Relaxed crystal structures

Sm4O4Se3 (Amm2), relaxed in PBE:
{"group": "Amm2", "cell": {"a": 8.436, "b": 3.965, "c": 12.838}, "sites": [["Sm", "2a", 0, 0, 0], ["Sm", "2b", 0.5, 0, 0.0154], ["Sm", "4c", 0.2376, 0, 0.6798], ["O", "2a", 0, 0, 0.587], ["O", "2b", 0.5, 0, 0.613], ["O", "4c", 0.2444, 0, 0.0849], ["Se", "2a", 0, 0, 0.3113], ["Se", "4c", 0.3514, 0, 0.3531]]}

SmCoO3 (Pnma), relaxed in PBE:
{"group": "Pbnm", "cell": {"a": 5.272, "b": 5.482, "c": 7.53}, "sites": [["Sm", "4c", 0.9847, 0.0623, 0.25], ["Co", "4b", 0.5, 0, 0], ["O", "4c", 0.0866, 0.4811, 0.25], ["O", "8d", 0.701, 0.2956, 0.0447]]}

SmCrO3 (Pnma), relaxed in PBE:
{"group": "Pbnm", "cell": {"a": 5.362, "b": 5.578, "c": 7.677}, "sites": [["Sm", "4c", 0.9854, 0.0595, 0.25], ["Cr", "4b", 0.5, 0, 0], ["O", "4c", 0.0908, 0.4748, 0.25], ["O", "8d", 0.7015, 0.2954, 0.0475]]}

SmCrO3 (R-3c), relaxed in PBE:
{"group": "R-3c", "cell": {"a": 5.514, "c": 12.961}, "sites": [["Sm", "6a", 0, 0, 0.25], ["Cr", "6b", 0, 0, 0], ["O", "18e", 0.581, 0, 0.25]]}

SmCrO3 (Imma), relaxed in PBE:
{"group": "Imma", "cell": {"a": 5.401, "b": 7.719, "c": 5.484}, "sites": [["Sm", "4e", 0, 0.25, 0.9841], ["Cr", "4b", 0, 0, 0.5], ["O", "4e", 0, 0.25, 0.4053], ["O", "8g", 0.25, 0.9459, 0.25]]}

SmVO3 (Pnma), relaxed in PBE:
{"group": "Pbnm", "cell": {"a": 5.377, "b": 5.744, "c": 7.567}, "sites": [["Sm", "4c", 0.98, 0.0684, 0.25], ["V", "4b", 0.5, 0, 0], ["O", "4c", 0.0878, 0.4775, 0.25], ["O", "8d", 0.6944, 0.2997, 0.0479]]}
